Relaxed structures from a DFT study of interstitial H in amorphous In-Ga oxide (In:Ga = 3:1)

They can include metastable forms and reference structures, such as a clean host or a free molecule. Learned potentials proposed many of the starting structures, and made any amorphous part.

A periodic cell (Ga18HIn54O108, charge -1), relaxed in HSE06:
181
Lattice="13.2593 0 0 0 13.2593 0 0 0 13.2593" pbc="T T T"
O 7.048 9.072 0
In 4.935 10.388 0.015
O 1.588 7.732 0.077
O 9.715 12.4 0.094
In 4.486 1.293 0.32
O 1.963 2.339 0.375
In 3.533 7.026 0.351
In 8.489 10.61 0.442
Ga 5.656 4.485 0.452
O 0.283 13.158 0.506
O 0.189 4.768 0.748
O 11.432 6.777 0.711
O 10.409 9.599 0.708
Ga 1.919 4.106 0.799
O 5.419 6.244 0.801
In 11.659 11.37 0.832
Ga 1.618 11.915 1.109
O 10.178 4.459 1.228
O 3.25 13.172 1.249
O 4.719 3.143 1.311
O 7.286 4.048 1.276
O 8.783 6.691 1.347
In 6.883 7.543 1.354
O 6.132 0.613 1.529
O 11.885 2.092 1.496
O 0.24 10.62 1.582
O 8.735 1.079 1.904
O 4.816 10.597 2.002
In 10.503 8.049 2.152
Ga 8.57 5.005 2.304
In 12.044 5.135 2.275
O 3.289 7.635 2.333
O 7.932 11.249 2.32
In 12.965 0.524 2.436
In 7.107 2.269 2.416
O 2.584 4.785 2.42
O 11.265 12.494 2.582
In 10.344 2.192 2.784
In 5.999 12.105 2.763
O 1.405 12.559 2.943
Ga 2.948 0.323 3.007
O 0.282 6.418 3.132
Ga 2.098 6.461 3.109
O 6.242 8.294 3.091
In 9.111 12.657 3.234
In 4.029 3.482 3.312
O 8.825 3.481 3.419
In 4.296 9.121 3.423
O 11.462 9.362 3.446
O 10.877 6.463 3.523
O 2.716 1.976 3.718
In 0.165 10.355 3.678
O 11.668 3.694 3.812
O 7.611 5.773 3.863
O 4.375 12.939 3.97
O 5.961 2.573 4.058
O 2.369 10.001 4.136
O 10.043 0.966 4.424
O 12.755 1.085 4.407
O 4.82 5.025 4.385
O 8.776 8.243 4.401
O 7.113 12.867 4.384
Ga 7.015 7.507 4.6
O 2.461 6.999 4.851
In 12.597 7.016 4.884
Ga 12.768 2.804 5.012
O 9.636 11.659 5.047
Ga 11.379 13.039 5.006
In 10.223 9.63 5.057
O 4.857 10.278 5.06
O 12.62 11.636 5.114
In 6.673 4.301 5.168
O 0.24 8.814 5.223
In 9.926 3.762 5.317
O 1.198 3.315 5.407
Ga 4.056 6.289 5.44
In 9.533 6.463 5.369
In 3.352 11.709 5.423
In 5.724 0.853 5.506
O 5.316 7.613 5.459
Ga 1.996 8.884 5.63
Ga 2.448 1.914 5.734
O 2.031 0.142 5.864
O 4.257 2.23 6.06
O 11.048 7.717 6.142
O 8.165 3.199 6.177
In 7.835 11.934 6.212
O 12.974 5.601 6.427
O 7.648 6.704 6.408
O 11.575 2.939 6.45
O 1.922 10.766 6.707
O 4.83 12.55 6.696
In 0.473 12.398 6.829
O 7.272 0.545 6.943
O 3.431 5.351 6.918
In 5.219 9.322 6.862
O 7.231 10.041 6.88
O 11.549 13.248 6.866
In 1.397 4.615 7.09
O 3.077 8.431 7.06
O 10.267 9.983 7.084
O 6.044 4.383 7.182
H 9.425 1.687 7.27
O 2.283 2.802 7.678
In 11.455 4.927 7.669
In 4.338 3.466 7.768
In 11.642 8.624 7.974
Ga 7.081 6.86 8.138
In 10.901 11.7 8.138
In 11.788 1.6 8.245
O 9.614 1.746 8.219
In 7.807 3.735 8.156
O 0.396 8.461 8.331
O 8.799 11.913 8.309
O 5.454 7.751 8.372
O 12.933 11.178 8.388
Ga 4.566 12.283 8.445
O 0.383 0.629 8.538
O 9.604 4.715 8.537
In 3.414 6.86 8.454
In 8.561 9.774 8.508
In 2.009 9.848 8.574
O 4.365 10.412 8.555
In 7.963 0.552 8.909
O 12.387 3.515 8.912
O 1.66 5.697 8.889
O 11.519 6.642 9.061
O 8.46 7.744 9.126
O 3.023 12.86 9.203
In 2.142 1.513 9.38
O 7.173 5.451 9.373
O 4.233 2.416 9.549
O 10.645 9.707 9.537
O 5.899 13.113 9.553
O 7.206 2.439 9.712
O 4.237 5.469 9.847
In 0.252 7.026 9.765
O 11.249 13.048 9.809
O 2.844 8.323 9.959
O 6.944 9.872 9.994
In 9.6 6.083 10.065
In 13.198 12.216 10.216
In 4.888 9.011 10.257
O 1.556 10.721 10.476
Ga 5.406 1.457 10.576
O 1.569 3.007 10.726
Ga 5.875 5.709 10.663
In 2.61 4.731 10.835
In 12.862 3.821 10.861
In 6.728 11.689 10.93
O 8.281 13.099 10.903
O 6.096 7.441 11.146
O 1.266 0.243 11.22
O 0.652 5.61 11.255
In 7.9 8.461 11.33
O 4.743 10.959 11.27
In 2.982 12.213 11.254
In 10.105 12.201 11.316
O 12.949 8.258 11.471
In 7.754 3.295 11.628
In 11.059 9.228 11.576
O 9.083 10.273 11.633
O 4.083 0.662 11.693
O 9.789 7.473 11.725
O 8.662 5.176 11.792
O 5.913 4.357 11.897
O 11.256 4.747 11.923
O 11.938 11.204 11.917
O 12.476 2.099 11.954
In 1.854 9.239 11.969
O 6.386 1.698 12.216
O 9.173 2.094 12.49
O 3.995 8.701 12.459
Ga 0.773 1.358 12.633
O 3.036 5.079 12.868
In 13.205 6.613 12.941
Ga 9.992 5.859 13.008
O 2.54 11.019 13.032
O 6.771 11.827 13.001
In 10.941 2.926 13.068
In 7.938 0.463 13.194

A periodic cell (Ga18In54O108), relaxed in r2SCAN:
180
Lattice="13.2593 0 0 0 13.2593 0 0 0 13.2593" pbc="T T T"
In 4.978 10.417 0.005
O 1.586 7.754 0.102
O 9.773 12.432 0.166
In 4.381 1.294 0.316
O 2.031 2.33 0.359
Ga 5.392 4.534 0.358
In 3.508 7.083 0.397
In 8.488 10.634 0.476
O 0.209 13.203 0.553
O 0.232 4.77 0.759
O 5.385 6.294 0.81
O 11.438 6.795 0.828
Ga 1.954 4.08 0.892
In 11.616 11.406 0.929
O 7.215 4.124 0.967
O 10.33 9.666 0.963
Ga 1.541 11.91 1.125
O 10.129 4.47 1.24
O 3.16 13.135 1.24
O 8.759 6.729 1.276
In 6.854 7.6 1.283
O 4.759 3.114 1.402
O 6.031 0.556 1.512
O 11.736 2.101 1.575
O 0.172 10.613 1.643
O 8.693 1.177 1.872
O 4.718 10.613 1.994
Ga 8.438 5.019 2.144
In 6.935 2.345 2.162
In 12.071 5.159 2.3
In 10.391 8.033 2.293
O 3.269 7.579 2.424
O 7.873 11.274 2.353
In 12.918 0.629 2.497
O 2.571 4.734 2.536
In 5.92 12.099 2.797
O 11.225 12.53 2.801
In 10.199 2.507 2.887
Ga 2.87 0.302 3.003
O 6.263 8.412 3.025
O 1.322 12.536 2.989
Ga 2.056 6.412 3.183
O 0.24 6.496 3.17
In 9.018 12.778 3.17
O 8.448 3.538 3.296
In 4.273 9.12 3.447
In 4.018 3.415 3.477
O 2.53 1.981 3.596
O 10.778 6.369 3.628
O 11.534 9.188 3.643
O 11.661 3.781 3.799
O 7.655 5.908 3.777
In 0.171 10.316 3.781
O 6.006 2.534 3.986
O 4.322 13.001 3.988
O 2.302 9.835 4.19
O 8.817 8.261 4.265
O 9.941 1.09 4.449
O 4.983 5.013 4.378
O 7.071 12.909 4.391
O 12.674 1.123 4.5
Ga 7.009 7.611 4.532
In 12.466 6.985 4.942
In 10.051 9.773 4.94
Ga 11.356 12.99 4.932
In 6.92 4.221 4.973
O 2.447 6.828 4.967
O 4.888 10.388 5.023
O 9.594 11.786 5.023
Ga 12.611 2.895 5.074
In 9.356 6.183 5.241
O 12.598 11.616 5.219
O 5.253 7.722 5.328
O 1.1 3.326 5.4
Ga 4.162 6.249 5.415
In 5.737 1.004 5.45
O 0.157 8.736 5.465
In 3.414 11.78 5.506
Ga 2.313 1.937 5.633
Ga 1.959 8.683 5.643
O 4.122 2.353 5.765
O 2.059 0.163 5.861
O 8.818 4.116 6.005
In 9.479 2.065 6.206
In 7.742 12.01 6.208
O 7.574 6.763 6.321
O 13.046 5.528 6.386
O 10.873 6.99 6.446
O 11.465 2.957 6.534
O 7.633 0.868 6.734
O 1.969 10.879 6.735
O 5.077 12.669 6.716
O 11.264 0.114 6.827
In 5.222 9.37 6.827
O 7.278 10.034 6.775
In 0.497 12.453 6.836
O 6.362 3.493 6.911
O 3.689 5.319 6.97
O 10.32 9.835 6.964
In 1.488 4.626 7.06
O 3.094 8.467 7.067
O 2.339 2.781 7.621
In 4.438 3.373 7.632
In 11.451 4.974 7.607
In 11.629 8.478 7.914
In 10.893 11.672 8.046
Ga 7.148 6.948 8.108
In 7.948 3.778 8.243
O 8.76 11.951 8.212
O 9.555 2.043 8.326
O 5.501 7.839 8.333
O 0.391 8.502 8.337
In 11.736 1.643 8.368
O 12.917 11.233 8.354
O 0.363 0.669 8.514
In 3.459 6.894 8.452
In 8.571 9.773 8.452
In 1.995 9.904 8.55
O 4.435 10.495 8.517
Ga 4.636 12.358 8.457
O 9.621 4.916 8.573
O 1.725 5.702 8.835
In 8.077 0.672 8.931
O 12.383 3.577 8.947
O 6.881 5.41 9.099
O 8.516 7.738 9.142
O 11.676 6.648 9.166
O 3.063 12.925 9.161
In 2.16 1.563 9.359
O 10.641 9.745 9.433
O 4.26 2.556 9.547
O 5.989 13.227 9.497
O 7.193 2.498 9.83
In 0.415 7.063 9.783
O 11.22 13.08 9.762
O 2.83 8.404 9.939
O 4.183 5.737 10.027
O 6.999 9.926 9.965
In 9.864 6.109 10.188
In 4.917 9.042 10.25
In 13.194 12.257 10.195
O 1.553 10.791 10.442
Ga 5.49 1.606 10.571
Ga 5.908 5.77 10.629
O 1.596 3.02 10.746
In 12.914 3.915 10.874
In 2.74 4.666 10.918
In 6.74 11.754 10.888
O 8.329 13.131 10.908
O 6.187 7.49 11.119
O 1.261 0.288 11.22
O 4.757 11.01 11.248
In 2.984 12.259 11.244
O 0.801 5.649 11.309
In 7.98 8.509 11.303
In 10.153 12.259 11.36
O 13.011 8.303 11.482
In 11.146 9.299 11.459
O 4.114 0.726 11.625
O 9.183 10.297 11.67
In 7.721 3.413 11.822
O 5.809 4.381 11.816
O 8.635 5.314 11.784
O 9.892 7.566 11.779
O 11.273 4.899 11.923
O 11.975 11.244 11.928
O 12.504 2.19 11.988
In 1.848 9.273 11.954
O 6.379 1.758 12.307
O 9.206 2.127 12.442
O 4.007 8.731 12.447
Ga 0.772 1.374 12.652
O 3.212 4.989 13.006
In 13.185 6.637 12.961
O 2.465 11.047 13.013
O 6.817 11.861 12.969
In 10.944 2.963 13.097
Ga 9.98 5.962 13.06
In 7.952 0.495 13.17
O 7.022 9.145 13.208
